Relaxed surfaces of Zr3GaC2 (P63/mmc)

Miller indices refer to the conventional cell with roughly a = 3.3 Å, c = 19.3 Å. A slab's termination, or an adsorbate's site, needn't be the most stable one. Unless it was free, the lattice is the bulk crystal's, which may come from another functional.

A (0001) slab with C2Zr3 beyond the crystal's formula (C6Ga2Zr9), relaxed in PBEsol:
17
Lattice="3.3137 0 0 -1.6569 2.8698 0 0 0 39.5206" pbc="T T F"
Zr 1.657 0.957 7.531
C 0 1.913 8.65
Zr 0 0 10.077
C 1.657 0.957 11.469
Zr 0 1.913 12.636
Ga 0 0 14.916
Zr 0 1.913 17.187
C 1.657 0.957 18.36
Zr 0 0 19.76
C 0 1.913 21.16
Zr 1.657 0.957 22.334
Ga 0 0 24.605
Zr 1.657 0.957 26.885
C 0 1.913 28.051
Zr 0 0 29.444
C 1.657 0.957 30.87
Zr 0 1.913 31.989

A (0001) slab with Ga beyond the crystal's formula (C4Ga3Zr6), relaxed in PBEsol:
13
Lattice="3.3137 0 0 -1.6569 2.8698 0 0 0 34.3717" pbc="T T F"
Ga 0 0 7.568
Zr 0 1.913 9.756
C 1.657 0.957 10.947
Zr 0 0 12.332
C 0 1.913 13.741
Zr 1.657 0.957 14.907
Ga 0 0 17.186
Zr 1.657 0.957 19.464
C 0 1.913 20.631
Zr 0 0 22.039
C 1.657 0.957 23.424
Zr 0 1.913 24.615
Ga 0 0 26.804

A (0001) slab with Zr beyond the crystal's formula (C4Ga2Zr7), relaxed in PBEsol:
13
Lattice="3.3137 0 0 -1.6569 2.8698 0 0 0 34.3717" pbc="T T F"
Zr 0 0 7.593
C 0 1.913 8.819
Zr 1.657 0.957 10.08
Ga 0 0 12.336
Zr 1.657 0.957 14.616
C 0 1.913 15.785
Zr 0 0 17.186
C 1.657 0.957 18.587
Zr 0 1.913 19.755
Ga 0 0 22.036
Zr 0 1.913 24.292
C 1.657 0.957 25.552
Zr 0 0 26.779
